Relaxed crystal structures

RbPd4Si4 (I4/m), relaxed in r2SCAN:
{"group": "I4/m", "cell": {"a": 8.476, "c": 4.565}, "sites": [["Rb", "2a", 0, 0, 0], ["Pd", "8h", 0.1836, 0.3293, 0], ["Si", "8h", 0.1136, 0.6084, 0]]}

LiPdAlSi (F-43m), relaxed in r2SCAN:
{"group": "F-43m", "cell": {"a": 6.015}, "sites": [["Si", "4a", 0, 0, 0], ["Al", "4b", 0.5, 0.5, 0.5], ["Pd", "4c", 0.25, 0.25, 0.25], ["Li", "4d", 0.75, 0.75, 0.75]]}

RhPdSi (P-62m), relaxed in r2SCAN:
{"group": "P-62m", "cell": {"a": 6.237, "c": 3.7}, "sites": [["Rh", "3f", 0.2624, 0, 0], ["Pd", "3g", 0.6015, 0, 0.5], ["Si", "2c", "1/3", "2/3", 0], ["Si", "1b", 0, 0, 0.5]]}

RhPdP (P-62m), no spin, relaxed in r2SCAN:
{"group": "P-62m", "cell": {"a": 6.211, "c": 3.676}, "sites": [["Rh", "3f", 0.2689, 0, 0], ["Pd", "3g", 0.6086, 0, 0.5], ["P", "2c", "1/3", "2/3", 0], ["P", "1b", 0, 0, 0.5]]}

RhPdSi (F-43m), relaxed in PBEsol:
{"group": "F-43m", "cell": {"a": 5.588}, "sites": [["Si", "4a", 0, 0, 0], ["Rh", "4c", 0.25, 0.25, 0.25], ["Pd", "4d", 0.75, 0.75, 0.75]]}

RhPdSi (P-62m), relaxed in PBEsol:
{"group": "P-62m", "cell": {"a": 6.229, "c": 3.653}, "sites": [["Rh", "3f", 0.2616, 0, 0], ["Pd", "3g", 0.6006, 0, 0.5], ["Si", "2c", "1/3", "2/3", 0], ["Si", "1b", 0, 0, 0.5]]}

PdPt2B (Cmcm), no spin, relaxed in r2SCAN:
{"group": "Cmcm", "cell": {"a": 2.835, "b": 9.11, "c": 8.203}, "sites": [["Pt", "8f", 0, 0.1317, 0.0748], ["Pd", "4c", 0, 0.3969, 0.25], ["B", "4c", 0, 0.7094, 0.25]]}

Pd3Si (I4/mcm), relaxed in PBEsol:
{"group": "I4/mcm", "cell": {"a": 5.349, "c": 7.821}, "sites": [["Pd", "4a", 0, 0, 0.25], ["Si", "4b", 0, 0.5, 0.25], ["Pd", "8h", 0.185, 0.685, 0]]}

Pd3Si (R-3c), relaxed in PBEsol:
{"group": "R-3c", "cell": {"a": 5.452, "c": 13.096}, "sites": [["Si", "6a", 0, 0, 0.25], ["Pd", "18e", 0.4276, 0, 0.25]]}

Pd3Si (I4/mcm), relaxed in r2SCAN:
{"group": "I4/mcm", "cell": {"a": 5.401, "c": 7.837}, "sites": [["Pd", "4a", 0, 0, 0.25], ["Si", "4b", 0, 0.5, 0.25], ["Pd", "8h", 0.1827, 0.6827, 0]]}

Pd3Si (R-3c), relaxed in r2SCAN:
{"group": "R-3c", "cell": {"a": 5.512, "c": 13.118}, "sites": [["Si", "6a", 0, 0, 0.25], ["Pd", "18e", 0.42, 0, 0.25]]}
